Relaxed structures from a DFT study of interstitial H at the perfect screw dislocation in Ge (Fd-3m)

They can include metastable forms and reference structures, such as a clean host or a free molecule. Learned potentials proposed many of the starting structures, and made any amorphous part.

The defect in the dipole's cell (Ge576H, charge +1), relaxed in r2SCAN:
577
Lattice="21.2816 -19.7002 2.0054 20.7081 19.7002 -2.014 0 0 16.0607" pbc="T T T"
Ge 30.173 10.26 -1.007
Ge 27.837 9.493 -0.775
Ge 13.868 6.901 -0.658
Ge 13.873 9.359 -0.722
Ge 25.519 6.203 -0.565
Ge 16.189 10.205 -0.582
Ge 23.174 10.289 -0.568
Ge 25.486 13.594 -0.608
Ge 18.553 6.139 -0.488
Ge 20.867 6.985 -0.479
Ge 20.857 9.445 -0.522
Ge 16.188 12.666 -0.547
Ge 23.166 12.75 -0.514
Ge 18.502 13.508 -0.471
Ge 18.586 3.682 -0.342
Ge 18.478 15.966 -0.334
Ge 20.783 16.823 -0.312
Ge 20.719 19.278 -0.055
Ge 14.19 -0.473 0.05
Ge 16.448 0.381 -0.031
Ge 40.814 0.405 0.004
Ge 5.838 0.472 0.084
Ge 25.728 -3.689 0.42
Ge 14.116 -2.936 0.374
Ge 5.715 2.92 0.373
Ge 36.08 3.627 0.394
Ge 30.076 0.135 0.516
Ge 33.762 2.759 0.524
Ge 28.051 -2.872 0.57
Ge 8.048 3.669 0.629
Ge 11.827 -6.292 0.747
Ge 11.836 -3.872 0.668
Ge 8.047 6.147 0.733
Ge 30.463 -6.978 0.876
Ge 31.357 6.986 0.879
Ge 10.361 9.415 1.013
Ge 31.36 9.447 0.951
Ge 9.473 -6.98 1.083
Ge 10.361 6.949 1.092
Ge 32.779 -6.181 1.238
Ge 28.998 6.304 1.214
Ge 12.698 10.186 1.24
Ge 28.962 3.878 1.317
Ge 26.674 10.297 1.284
Ge 26.674 12.765 1.347
Ge 32.781 -3.703 1.351
Ge 7.064 -2.773 1.438
Ge 12.754 2.798 1.405
Ge 15.051 6.106 1.399
Ge 17.362 9.402 1.443
Ge 24.349 9.476 1.422
Ge 15.014 13.481 1.449
Ge 22.039 6.171 1.537
Ge 17.371 6.943 1.493
Ge 24.354 7.017 1.456
Ge 19.678 10.245 1.485
Ge 19.669 12.703 1.531
Ge 21.982 13.548 1.519
Ge 4.75 -3.639 1.562
Ge 35.11 -2.942 1.593
Ge 26.689 2.91 1.577
Ge 15.072 3.645 1.551
Ge 10.755 -0.566 1.674
Ge 19.759 2.858 1.701
Ge 22.065 3.711 1.676
Ge 21.95 16.005 1.664
Ge 34.991 -0.494 1.892
Ge 26.619 0.446 1.936
Ge 17.54 -0.453 2.037
Ge 24.36 -0.403 2.005
Ge 2.292 0.439 1.988
Ge 12.972 0.371 1.965
Ge 19.841 0.405 1.984
Ge 37.308 0.376 1.989
Ge 6.974 -0.339 2.115
Ge 20.042 -16.84 2.273
Ge 22.347 -15.984 2.296
Ge 22.229 -3.702 2.308
Ge 17.595 -2.909 2.279
Ge 22.321 -13.527 2.433
Ge 19.953 -7.001 2.441
Ge 15.287 -3.753 2.384
Ge 24.535 -2.85 2.358
Ge 37.259 2.824 2.353
Ge 4.545 3.739 2.387
Ge 17.661 -12.764 2.475
Ge 24.636 -12.688 2.511
Ge 17.649 -10.302 2.528
Ge 24.633 -10.228 2.546
Ge 19.967 -9.461 2.484
Ge 15.303 -6.209 2.524
Ge 22.267 -6.16 2.452
Ge 15.339 -13.603 2.567
Ge 26.953 -6.93 2.627
Ge 10.625 -2.89 2.614
Ge 12.989 -9.49 2.736
Ge 26.951 -9.387 2.688
Ge 12.989 -7.04 2.741
Ge 29.309 -3.669 2.713
Ge 32.558 3.642 2.656
Ge 29.294 -6.141 2.823
Ge 9.201 3.007 2.764
Ge 32.547 6.114 2.802
Ge 9.104 0.597 3.048
Ge 30.175 10.273 3.017
Ge 30.073 0.563 3.063
Ge 33.985 -7.062 3.242
Ge 8.299 -6.126 3.162
Ge 30.211 2.995 3.194
Ge 11.55 6.112 3.171
Ge 8.315 -3.652 3.283
Ge 11.553 3.641 3.315
Ge 27.838 7.03 3.289
Ge 13.866 9.395 3.301
Ge 27.844 9.49 3.27
Ge 31.62 -2.904 3.379
Ge 13.874 6.93 3.365
Ge 16.19 10.213 3.434
Ge 23.17 10.28 3.446
Ge 25.482 13.581 3.395
Ge 18.545 6.131 3.525
Ge 25.519 6.202 3.459
Ge 20.861 6.978 3.533
Ge 20.853 9.437 3.489
Ge 16.182 12.672 3.469
Ge 23.164 12.74 3.497
Ge 18.496 13.516 3.547
Ge 36.285 -3.76 3.597
Ge 3.545 -2.836 3.631
Ge 16.263 2.818 3.618
Ge 25.537 3.742 3.589
Ge 38.591 -2.912 3.697
Ge 23.232 2.892 3.706
Ge 18.575 3.672 3.669
Ge 18.472 15.976 3.687
Ge 20.777 16.827 3.709
Ge 38.539 -0.455 3.939
Ge 27.926 -0.371 3.904
Ge 3.379 -0.392 3.985
Ge 20.997 -0.423 4.026
Ge 16.309 0.372 3.99
Ge 23.277 0.438 4
Ge 33.969 0.371 4.023
Ge 40.839 0.403 3.99
Ge 20.695 19.281 3.989
Ge 13.99 -0.489 4.099
Ge 5.637 0.459 4.066
Ge 23.522 -16.808 4.275
Ge 18.865 -16.026 4.316
Ge 18.76 -3.732 4.305
Ge 21.065 -2.878 4.283
Ge 18.788 -6.19 4.442
Ge 25.732 -3.654 4.431
Ge 14.113 -2.937 4.389
Ge 31.771 -0.594 4.36
Ge 5.713 2.922 4.39
Ge 36.073 3.647 4.426
Ge 18.835 -13.566 4.461
Ge 25.808 -13.504 4.521
Ge 21.151 -12.721 4.451
Ge 21.14 -10.261 4.495
Ge 23.459 -9.421 4.537
Ge 16.474 -7.029 4.519
Ge 23.448 -6.96 4.486
Ge 14.169 -12.786 4.624
Ge 16.48 -9.489 4.552
Ge 25.769 -6.119 4.586
Ge 11.78 -3.685 4.645
Ge 28.05 -2.803 4.558
Ge 33.756 2.8 4.57
Ge 28.129 -12.691 4.696
Ge 14.164 -10.33 4.692
Ge 28.129 -10.235 4.712
Ge 11.782 -6.163 4.749
Ge 7.992 3.858 4.686
Ge 8.002 6.277 4.764
Ge 30.468 -6.995 4.9
Ge 31.357 6.954 4.879
Ge 30.459 -9.455 4.968
Ge 10.366 9.424 5.029
Ge 31.357 9.422 4.958
Ge 9.466 -6.961 5.11
Ge 10.357 6.963 5.101
Ge 32.824 -6.309 5.235
Ge 29.044 6.15 5.233
Ge 32.836 -3.89 5.32
Ge 29.04 3.666 5.333
Ge 12.695 10.205 5.285
Ge 26.656 10.32 5.297
Ge 7.074 -2.815 5.42
Ge 15.051 6.089 5.412
Ge 24.342 9.474 5.438
Ge 26.657 12.776 5.365
Ge 12.765 2.76 5.452
Ge 17.37 6.937 5.509
Ge 24.344 7.014 5.471
Ge 17.363 9.399 5.456
Ge 19.681 10.243 5.498
Ge 19.673 12.704 5.541
Ge 15.016 13.482 5.474
Ge 21.989 13.551 5.53
Ge 4.755 -3.659 5.564
Ge 35.112 -2.943 5.606
Ge 26.707 2.918 5.602
Ge 15.081 3.622 5.57
Ge 22.031 6.173 5.551
Ge 9.073 0.55 5.689
Ge 19.751 2.859 5.712
Ge 22.056 3.715 5.688
Ge 21.961 16.011 5.675
Ge 35.192 -0.479 5.932
Ge 26.809 0.472 5.92
Ge 17.532 -0.457 6.003
Ge 6.857 -0.387 5.979
Ge 24.496 -0.395 6.014
Ge 19.814 0.404 5.974
Ge 37.448 0.376 6.01
Ge 12.855 0.326 6.129
Ge 2.288 0.437 6.056
Ge 20.048 -16.844 6.282
Ge 22.354 -15.994 6.306
Ge 22.241 -3.692 6.327
Ge 17.585 -2.911 6.286
Ge 22.328 -13.534 6.446
Ge 15.281 -3.76 6.402
Ge 24.552 -2.841 6.382
Ge 37.282 2.82 6.358
Ge 4.542 3.74 6.399
Ge 17.661 -12.754 6.494
Ge 24.643 -12.693 6.525
Ge 17.651 -10.294 6.545
Ge 19.969 -9.454 6.503
Ge 19.958 -6.995 6.46
Ge 15.3 -6.217 6.53
Ge 22.274 -6.151 6.47
Ge 15.343 -13.592 6.595
Ge 24.632 -10.235 6.56
Ge 26.948 -6.958 6.633
Ge 9.202 2.873 6.631
Ge 12.979 -9.494 6.718
Ge 26.958 -9.423 6.696
Ge 12.978 -7.034 6.705
Ge 29.271 -3.674 6.692
Ge 32.511 3.641 6.7
Ge 29.273 -6.144 6.828
Ge 10.627 -3.019 6.778
Ge 32.528 6.117 6.824
Ge 31.732 -0.634 6.976
Ge 30.172 10.256 7.023
Ge 10.726 -0.611 7.063
Ge 8.277 -6.122 7.188
Ge 31.624 -3.044 7.244
Ge 11.53 6.106 7.179
Ge 27.832 7.031 7.24
Ge 27.838 9.483 7.25
Ge 33.979 -7.038 7.308
Ge 8.276 -3.653 7.331
Ge 11.513 3.633 7.299
Ge 13.874 9.357 7.308
Ge 30.203 2.87 7.358
Ge 13.869 6.9 7.372
Ge 16.189 10.205 7.449
Ge 25.485 13.596 7.42
Ge 18.553 6.139 7.542
Ge 25.52 6.198 7.465
Ge 20.856 9.445 7.508
Ge 23.173 10.288 7.462
Ge 16.189 12.666 7.484
Ge 23.166 12.75 7.515
Ge 36.281 -3.762 7.608
Ge 3.566 -2.838 7.636
Ge 16.282 2.826 7.645
Ge 25.53 3.741 7.605
Ge 20.866 6.985 7.552
Ge 18.503 13.508 7.56
Ge 38.584 -2.911 7.723
Ge 23.224 2.892 7.712
Ge 18.587 3.682 7.689
Ge 18.478 15.966 7.697
Ge 20.783 16.823 7.719
Ge 33.858 0.32 7.885
Ge 38.533 -0.458 8.007
Ge 3.52 -0.39 8.007
Ge 20.974 -0.423 8.014
Ge 27.849 -0.395 8.038
Ge 16.448 0.38 8.001
Ge 23.272 0.436 7.964
Ge 40.814 0.405 8.035
Ge 20.719 19.278 7.976
Ge 14.19 -0.473 8.081
Ge 5.838 0.472 8.114
Ge 23.516 -16.805 8.301
Ge 18.877 -16.02 8.326
Ge 18.753 -3.726 8.316
Ge 21.059 -2.876 8.294
Ge 30.066 0.548 8.312
Ge 25.747 -3.669 8.447
Ge 14.115 -2.937 8.405
Ge 5.715 2.92 8.403
Ge 36.079 3.628 8.425
Ge 18.843 -13.563 8.472
Ge 25.81 -13.503 8.545
Ge 21.156 -12.72 8.461
Ge 21.144 -10.262 8.507
Ge 16.465 -7.028 8.535
Ge 23.45 -6.963 8.501
Ge 18.781 -6.186 8.455
Ge 33.765 2.758 8.541
Ge 14.152 -12.771 8.642
Ge 16.474 -9.487 8.568
Ge 23.461 -9.422 8.551
Ge 25.77 -6.13 8.597
Ge 28.065 -2.824 8.595
Ge 14.147 -10.303 8.705
Ge 11.836 -3.874 8.698
Ge 8.048 3.668 8.659
Ge 28.124 -12.668 8.763
Ge 28.126 -10.215 8.757
Ge 11.826 -6.293 8.777
Ge 8.047 6.147 8.763
Ge 30.463 -6.979 8.906
Ge 31.351 6.979 8.899
Ge 30.463 -9.445 8.984
Ge 10.361 9.414 9.043
Ge 31.359 9.44 8.977
Ge 9.472 -6.983 9.112
Ge 10.361 6.948 9.122
Ge 28.998 6.283 9.232
Ge 32.778 -6.18 9.266
Ge 28.982 3.861 9.294
Ge 12.699 10.184 9.269
Ge 26.671 10.302 9.304
Ge 32.781 -3.702 9.372
Ge 12.754 2.798 9.435
Ge 15.052 6.106 9.43
Ge 26.673 12.767 9.372
Ge 7.064 -2.772 9.468
Ge 17.371 6.943 9.523
Ge 24.353 7.015 9.483
Ge 17.363 9.402 9.473
Ge 24.348 9.475 9.451
Ge 19.679 10.245 9.515
Ge 15.014 13.48 9.48
Ge 21.982 13.547 9.549
Ge 4.749 -3.637 9.592
Ge 35.11 -2.943 9.623
Ge 26.707 2.92 9.61
Ge 15.072 3.645 9.582
Ge 22.039 6.171 9.567
Ge 19.669 12.703 9.561
Ge 10.755 -0.566 9.704
Ge 19.76 2.858 9.733
Ge 22.065 3.711 9.706
Ge 21.95 16.004 9.694
Ge 34.989 -0.495 9.913
Ge 26.628 0.457 9.946
Ge 24.371 -0.4 10.029
Ge 2.292 0.44 10.018
Ge 12.971 0.371 9.995
Ge 19.841 0.405 10.018
Ge 37.306 0.375 10.019
Ge 17.541 -0.453 10.07
Ge 6.974 -0.338 10.145
Ge 20.043 -16.84 10.302
Ge 22.348 -15.984 10.326
Ge 22.233 -3.7 10.337
Ge 17.594 -2.909 10.31
Ge 15.287 -3.753 10.414
Ge 24.539 -2.846 10.383
Ge 37.264 2.825 10.378
Ge 4.545 3.74 10.417
Ge 22.322 -13.526 10.463
Ge 17.66 -12.763 10.504
Ge 24.637 -12.686 10.541
Ge 19.967 -9.46 10.514
Ge 19.954 -7.001 10.47
Ge 22.268 -6.158 10.481
Ge 15.339 -13.604 10.595
Ge 17.649 -10.302 10.557
Ge 24.634 -10.226 10.575
Ge 15.301 -6.21 10.553
Ge 10.625 -2.891 10.644
Ge 26.951 -9.384 10.718
Ge 26.954 -6.926 10.654
Ge 29.31 -3.662 10.728
Ge 32.554 3.655 10.668
Ge 12.987 -9.492 10.764
Ge 12.989 -7.042 10.771
Ge 29.293 -6.135 10.849
Ge 9.201 3.007 10.794
Ge 32.55 6.123 10.823
Ge 30.091 0.598 10.955
Ge 30.175 10.276 11.041
Ge 9.103 0.597 11.078
Ge 8.298 -6.125 11.191
Ge 30.204 3.011 11.204
Ge 11.55 6.112 11.202
Ge 33.986 -7.065 11.267
Ge 8.315 -3.651 11.312
Ge 11.553 3.642 11.346
Ge 27.83 7.052 11.285
Ge 13.866 9.395 11.332
Ge 27.84 9.505 11.29
Ge 31.618 -2.901 11.396
Ge 13.873 6.93 11.396
Ge 25.483 13.58 11.424
Ge 25.52 6.206 11.488
Ge 20.853 9.437 11.52
Ge 16.19 10.213 11.465
Ge 23.17 10.28 11.475
Ge 16.182 12.672 11.499
Ge 23.165 12.74 11.527
Ge 36.285 -3.761 11.625
Ge 16.263 2.818 11.649
Ge 25.538 3.745 11.611
Ge 18.546 6.132 11.555
Ge 20.861 6.978 11.563
Ge 18.496 13.516 11.577
Ge 38.591 -2.914 11.728
Ge 3.545 -2.836 11.662
Ge 23.234 2.894 11.737
Ge 18.575 3.672 11.699
Ge 18.472 15.976 11.717
Ge 20.777 16.827 11.739
Ge 27.971 -0.352 11.89
Ge 38.538 -0.456 11.968
Ge 3.379 -0.392 12.015
Ge 16.309 0.372 12.021
Ge 23.292 0.441 12.027
Ge 33.965 0.367 12.049
Ge 40.838 0.402 12.021
Ge 20.695 19.28 12.02
Ge 13.99 -0.488 12.13
Ge 21.007 -0.421 12.057
Ge 5.637 0.459 12.097
Ge 23.522 -16.808 12.306
Ge 18.868 -16.026 12.345
Ge 18.764 -3.73 12.335
Ge 21.07 -2.876 12.312
Ge 31.745 -0.572 12.321
Ge 14.113 -2.936 12.419
Ge 5.713 2.922 12.421
Ge 18.836 -13.565 12.489
Ge 21.153 -12.72 12.481
Ge 21.142 -10.259 12.524
Ge 16.476 -7.026 12.548
Ge 23.452 -6.956 12.515
Ge 18.79 -6.188 12.471
Ge 25.741 -3.645 12.456
Ge 36.084 3.653 12.45
Ge 25.808 -13.504 12.551
Ge 16.482 -9.485 12.581
Ge 23.461 -9.418 12.567
Ge 25.773 -6.113 12.614
Ge 28.059 -2.785 12.574
Ge 33.769 2.806 12.564
Ge 14.171 -12.779 12.65
Ge 28.129 -12.69 12.726
Ge 14.167 -10.324 12.72
Ge 28.129 -10.234 12.741
Ge 11.78 -3.683 12.674
Ge 7.992 3.858 12.716
Ge 11.782 -6.162 12.777
Ge 8.002 6.278 12.794
Ge 30.468 -6.994 12.925
Ge 31.362 6.972 12.898
Ge 30.458 -9.454 12.997
Ge 31.359 9.436 12.986
Ge 9.467 -6.959 13.138
Ge 10.357 6.964 13.131
Ge 10.365 9.425 13.059
Ge 29.031 6.219 13.242
Ge 32.824 -6.312 13.259
Ge 32.838 -3.893 13.332
Ge 29.007 3.751 13.274
Ge 12.694 10.207 13.315
Ge 26.657 10.321 13.326
Ge 7.074 -2.815 13.449
Ge 15.051 6.089 13.442
Ge 26.657 12.776 13.396
Ge 12.764 2.76 13.482
Ge 17.37 6.937 13.539
Ge 24.345 7.017 13.5
Ge 17.363 9.399 13.487
Ge 24.343 9.476 13.468
Ge 19.681 10.243 13.528
Ge 15.016 13.482 13.504
Ge 4.756 -3.66 13.593
Ge 35.111 -2.944 13.635
Ge 26.708 2.926 13.628
Ge 15.081 3.623 13.601
Ge 22.032 6.174 13.581
Ge 19.674 12.704 13.572
Ge 21.99 13.551 13.561
Ge 9.072 0.55 13.719
Ge 19.751 2.86 13.743
Ge 22.056 3.716 13.716
Ge 21.961 16.011 13.705
Ge 26.85 0.475 13.917
Ge 17.536 -0.455 14.033
Ge 35.189 -0.479 13.959
Ge 6.857 -0.387 14.009
Ge 24.522 -0.386 14.043
Ge 19.819 0.405 14.003
Ge 37.447 0.375 14.039
Ge 2.288 0.437 14.087
Ge 12.854 0.326 14.159
Ge 20.049 -16.844 14.313
Ge 22.354 -15.994 14.337
Ge 17.587 -2.909 14.315
Ge 15.283 -3.757 14.432
Ge 22.247 -3.688 14.356
Ge 24.561 -2.837 14.409
Ge 37.281 2.82 14.387
Ge 4.542 3.739 14.43
Ge 22.328 -13.535 14.476
Ge 17.665 -12.75 14.523
Ge 19.972 -9.451 14.532
Ge 19.96 -6.992 14.489
Ge 22.277 -6.149 14.499
Ge 15.347 -13.586 14.62
Ge 24.643 -12.693 14.555
Ge 17.654 -10.29 14.574
Ge 24.632 -10.235 14.59
Ge 15.303 -6.214 14.56
Ge 12.984 -9.486 14.746
Ge 26.959 -9.423 14.725
Ge 12.98 -7.027 14.734
Ge 26.949 -6.957 14.661
Ge 29.273 -3.672 14.712
Ge 9.202 2.873 14.661
Ge 32.599 3.697 14.705
Ge 10.627 -3.019 14.808
Ge 29.274 -6.144 14.856
Ge 32.544 6.169 14.852
Ge 31.772 -0.66 14.981
Ge 10.726 -0.611 15.093
Ge 8.278 -6.122 15.217
Ge 11.53 6.107 15.209
Ge 33.977 -7.036 15.337
Ge 31.634 -3.068 15.268
Ge 30.227 3.26 15.313
Ge 11.513 3.634 15.329
Ge 27.829 7.042 15.275
Ge 8.276 -3.653 15.362
Ge 36.28 -3.761 15.639
Ge 25.529 3.746 15.63
Ge 3.567 -2.84 15.667
H 30.133 1.632 15.701
Ge 16.281 2.826 15.675
Ge 23.224 2.894 15.741
Ge 38.584 -2.91 15.753
Ge 33.868 0.327 15.919
Ge 38.532 -0.457 16.037
Ge 3.52 -0.392 16.037
Ge 20.98 -0.421 16.042
Ge 23.282 0.438 15.991
Ge 27.789 -0.448 16.077
Ge 23.516 -16.806 16.332
Ge 18.756 -3.724 16.346
Ge 21.062 -2.875 16.323
Ge 18.877 -16.021 16.357
Ge 18.842 -13.564 16.502
Ge 21.155 -12.722 16.492
Ge 21.141 -10.265 16.537
Ge 23.444 -6.97 16.532
Ge 18.784 -6.182 16.485
Ge 25.81 -13.503 16.576
Ge 16.482 -9.48 16.598
Ge 23.458 -9.427 16.581
Ge 16.469 -7.022 16.565
Ge 25.764 -6.146 16.629
Ge 14.173 -12.749 16.67
Ge 14.154 -10.285 16.734
Ge 28.123 -12.668 16.793
Ge 28.126 -10.215 16.788
Ge 30.463 -9.445 17.015
